Relaxed surfaces of FeCsF6 (R-3)

Miller indices refer to the conventional cell with roughly a = 7.7 Å, c = 7.8 Å. A slab's termination, or an adsorbate's site, needn't be the most stable one. Unless it was free, the lattice is the bulk crystal's, which may come from another functional.

A (11-20) slab (6 Cs, 36 F and 6 Fe atoms), relaxed in r2SCAN+U:
48
Lattice="6.847 0 0 -1.7618 10.1352 0 0 0 26.8426" pbc="T T F"
F 0.578 0.911 8.21
F -0.303 5.978 8.21
F 5.846 3.622 8.609
F 4.965 8.69 8.609
F 5.174 0.387 9.177
F 4.293 5.455 9.177
Cs 2.985 2.532 9.63
Fe -0.881 5.066 9.58
Cs 2.104 7.599 9.63
Fe -1.762 10.134 9.58
F 0.789 4.673 9.992
F -0.092 9.741 9.992
F 0.112 1.45 10.574
F -0.769 6.517 10.574
F 5.396 4.156 10.979
F 4.515 9.224 10.979
F 3.994 0.905 12.028
F 3.113 5.973 12.028
F 2.44 3.608 12.448
F 1.559 8.676 12.448
F 1.763 0.382 13.002
F 0.882 5.449 13.002
Fe 3.424 0 13.421
Cs -0.44 2.534 13.421
Fe 2.543 5.068 13.421
Cs -1.321 7.601 13.421
F 4.203 4.686 13.84
F 3.322 9.753 13.84
F 3.526 1.459 14.395
F 2.645 6.527 14.395
F 1.972 4.163 14.815
F 1.091 9.23 14.815
F 0.57 0.911 15.863
F -0.311 5.979 15.863
F 5.854 3.618 16.268
F 4.973 8.685 16.268
F 5.177 0.394 16.851
F 4.296 5.462 16.851
Cs 2.981 2.536 17.213
Cs 2.1 7.603 17.213
Fe 0 0.001 17.262
Fe -0.881 5.069 17.262
F 0.792 4.68 17.666
F -0.089 9.748 17.666
F 0.12 1.445 18.233
F -0.761 6.513 18.233
F 5.388 4.157 18.632
F 4.508 9.225 18.632

A (41-50) slab (16 Cs, 96 F and 16 Fe atoms), relaxed in r2SCAN+U:
128
Lattice="12.8363 0 0 6.3647 14.3035 0 0 0 29.0633" pbc="T T F"
F 12.738 1.765 8.343
F 3.501 6.454 8.325
F 15.922 8.917 8.342
F 6.683 13.606 8.325
F 1.904 0.867 9.471
F 5.087 8.018 9.471
Fe 13.008 0.535 9.552
Cs 14.644 4.111 9.65
F 5.647 4.23 9.641
Fe 16.191 7.687 9.552
F 8.829 11.381 9.641
F 11.289 0.213 9.669
F 6.153 1.792 9.698
F 14.472 7.366 9.667
F 9.336 8.943 9.698
Cs 17.827 11.262 9.65
F 12.848 1.766 10.801
F 3.647 6.458 10.793
F 16.03 8.918 10.801
F 6.831 13.61 10.793
F 4.182 2.663 10.896
Fe 5.906 3.037 10.895
F 7.623 3.422 10.899
Cs 7.433 6.634 10.902
F 7.365 9.815 10.896
Fe 9.089 10.188 10.894
F 10.806 10.573 10.899
Cs 10.615 13.786 10.901
F 12.011 4.693 11.118
F 11.618 7.15 11.113
F 15.194 11.845 11.118
F 14.801 14.302 11.113
F 5.636 4.287 12.107
F 8.819 11.439 12.107
F 6.15 1.843 12.166
F 9.333 8.995 12.166
Cs 10.228 2.321 12.338
F 10.052 5.629 12.295
Fe 11.782 5.931 12.349
Cs 13.411 9.473 12.339
F 13.234 12.781 12.294
Fe 14.964 13.083 12.349
F 13.522 6.22 12.387
F 16.705 13.371 12.387
F 1.701 3.366 12.605
F 4.883 10.518 12.605
F 2.204 0.917 12.669
F 5.386 8.068 12.669
F 8.375 0.008 13.589
F 11.948 4.707 13.597
F 11.557 7.159 13.589
F 15.13 11.859 13.597
F 13.006 1.776 13.783
Cs 3.478 5.73 13.841
F 16.188 8.928 13.783
Cs 6.661 12.881 13.841
Fe 1.879 2.158 13.866
F 3.594 2.534 13.947
F 7.523 6.199 13.93
Fe 5.061 9.31 13.866
F 6.776 9.686 13.947
F 10.706 13.35 13.93
F 8.037 3.756 13.992
F 11.22 10.908 13.992
F 2.077 0.953 15.133
F 1.563 3.395 15.071
F 6.007 4.617 15.116
F 5.26 8.105 15.133
F 4.746 10.547 15.071
F 9.189 11.769 15.116
Cs 6.122 1.422 15.223
Fe 7.722 4.993 15.197
Cs 9.305 8.574 15.223
Fe 10.904 12.145 15.197
F 9.431 5.375 15.281
F 12.614 12.527 15.281
F 10.489 2.445 15.466
F 14.062 7.144 15.475
F 13.671 9.596 15.466
F 17.244 14.296 15.474
F 7.397 6.235 16.395
F 10.579 13.387 16.395
F 7.9 3.786 16.459
F 11.082 10.938 16.459
F 8.915 0.932 16.676
Fe 10.655 1.22 16.714
Cs 12.209 4.83 16.725
F 12.097 8.084 16.676
Fe 13.837 8.372 16.715
Cs 15.391 11.982 16.725
F 12.385 1.523 16.769
F 15.567 8.674 16.77
F 3.45 5.309 16.897
F 6.632 12.46 16.897
F 3.965 2.865 16.956
F 7.147 10.016 16.956
F 10.819 0.002 17.95
F 10.426 2.458 17.945
F 13.608 9.61 17.945
F 14.001 7.153 17.951
Cs 2.168 0.517 18.162
F 1.977 3.73 18.164
Fe 3.695 4.115 18.169
F 5.419 4.488 18.167
Cs 5.35 7.669 18.162
F 5.159 10.882 18.165
Fe 6.876 11.267 18.169
F 8.6 11.64 18.167
F 5.953 0.693 18.27
F 9.589 5.386 18.262
F 9.134 7.845 18.27
F 12.772 12.537 18.263
F 3.954 2.922 19.422
Cs 7.793 3.041 19.413
F 3.447 5.359 19.365
F 11.147 6.938 19.395
F 7.136 10.074 19.423
Cs 10.975 10.193 19.413
F 6.629 12.512 19.365
F 14.33 14.089 19.396
Fe 9.429 6.616 19.511
Fe 12.611 13.768 19.512
F 7.697 6.285 19.593
F 10.879 13.437 19.592
F 6.1 0.698 20.739
F 9.699 5.387 20.721
F 9.282 7.849 20.738
F 12.88 12.539 20.721

A (10-10) slab (10 Cs, 60 F and 10 Fe atoms), relaxed in r2SCAN+U:
80
Lattice="7.6775 0 0 0 15.6556 0 0 0 27.9792" pbc="T T F"
F 7.195 1.406 8.257
F 7.194 9.233 8.259
F 0.879 7.162 8.565
F 0.879 14.991 8.563
F 6.225 7.215 9.378
F 6.225 15.044 9.375
Fe 7.641 0.393 9.608
Fe 7.64 8.22 9.609
Cs 7.649 4.321 9.695
Cs 7.649 12.149 9.695
F 1.381 1.41 9.871
F 1.381 9.237 9.872
F 3.349 6.008 10.446
F 3.349 13.836 10.444
F 6.708 1.446 10.669
F 4.756 3.967 10.7
F 6.708 9.273 10.671
F 4.755 11.794 10.699
F 0.425 7.216 10.994
F 0.425 15.044 10.992
F 2.418 3.973 11.503
F 2.418 11.801 11.502
Cs 3.83 1.066 11.749
Fe 3.822 4.991 11.786
Cs 3.83 8.893 11.751
Fe 3.822 12.819 11.784
F 5.239 6.002 12.056
F 5.239 13.83 12.054
F 7.304 3.662 12.63
F 7.304 11.489 12.63
F 2.89 6.011 12.876
F 2.89 13.84 12.874
F 1.02 1.612 12.969
F 1.02 9.439 12.969
F 4.28 3.966 13.134
F 4.279 11.794 13.132
F 6.307 1.583 13.6
F 6.307 9.41 13.601
Fe 0 2.609 13.99
Cs 0 6.523 13.991
Fe 0 10.437 13.99
Cs 0 14.351 13.989
F 1.37 3.636 14.379
F 1.37 11.464 14.378
F 3.398 1.253 14.845
F 3.398 9.08 14.847
F 6.658 3.607 15.01
F 6.658 11.435 15.01
F 4.787 7.034 15.105
F 4.787 14.863 15.103
F 0.373 1.557 15.349
F 0.373 9.385 15.349
F 2.438 7.045 15.925
F 2.438 14.872 15.923
Fe 3.855 0.228 16.193
Cs 3.848 4.153 16.23
Fe 3.856 8.055 16.195
Cs 3.848 11.981 16.229
F 5.259 1.245 16.476
F 5.26 9.073 16.477
F 7.253 5.83 16.987
F 7.252 13.659 16.985
F 2.922 1.252 17.279
F 0.97 3.772 17.31
F 2.922 9.08 17.281
F 0.97 11.601 17.308
F 4.329 7.039 17.535
F 4.328 14.866 17.533
F 6.296 3.809 18.108
F 6.297 11.637 18.107
Cs 0.029 0.897 18.284
Cs 0.029 8.725 18.284
Fe 0.037 4.825 18.372
Fe 0.037 12.654 18.37
F 1.453 5.83 18.604
F 1.453 13.659 18.602
F 6.798 5.884 19.416
F 6.799 13.712 19.415
F 0.483 3.812 19.722
F 0.484 11.641 19.72

A (01-12) slab (8 Cs, 48 F and 8 Fe atoms), relaxed in r2SCAN+U:
64
Lattice="7.6775 0 0 0 10.2872 0 0 0 29.6457" pbc="T T F"
F 7.292 1.649 8.216
F 7.292 6.792 8.216
F 1.429 3.121 9.07
F 1.429 8.264 9.07
F 6.697 3.735 9.408
F 6.697 8.878 9.408
Fe 0.016 2.338 9.755
Cs 3.845 4.927 9.846
Fe 0.016 7.482 9.755
Cs 3.845 10.071 9.846
F 1.006 0.929 10.152
F 1.006 6.072 10.152
F 6.294 1.532 10.481
F 6.294 6.675 10.481
F 0.409 3.013 11.342
F 0.409 8.156 11.342
F 3.435 2.278 11.563
F 3.435 7.422 11.563
F 5.236 3.731 12.433
F 5.236 8.875 12.433
F 2.872 4.351 12.794
F 2.872 9.495 12.794
Cs 0.009 0.366 13.1
Fe 3.845 2.93 13.149
Cs 0.009 5.509 13.1
Fe 3.845 8.074 13.149
F 4.818 1.511 13.491
F 4.818 6.655 13.491
F 2.45 2.133 13.853
F 2.45 7.277 13.853
F 4.257 3.585 14.721
F 4.257 8.729 14.721
F 7.259 2.864 14.925
F 7.259 8.008 14.925
F 1.388 4.316 15.792
F 1.388 9.46 15.792
F 6.699 4.939 16.154
F 6.699 10.082 16.154
Cs 3.83 0.94 16.546
Fe 7.671 3.52 16.497
Cs 3.83 6.084 16.546
Fe 7.671 8.663 16.497
F 0.967 2.099 16.852
F 0.967 7.242 16.852
F 6.28 2.718 17.212
F 6.28 7.862 17.212
F 0.404 4.171 18.083
F 0.404 9.315 18.083
F 3.43 3.437 18.304
F 3.43 8.58 18.304
F 5.223 4.918 19.165
F 5.223 10.061 19.165
F 2.833 0.377 19.493
F 2.833 5.521 19.493
Cs 7.672 1.522 19.799
Cs 7.672 6.666 19.799
Fe 3.823 4.111 19.891
Fe 3.823 9.255 19.891
F 4.82 2.715 20.237
F 4.82 7.858 20.237
F 2.409 3.329 20.575
F 2.409 8.473 20.575
F 4.224 4.801 21.43
F 4.224 9.944 21.43
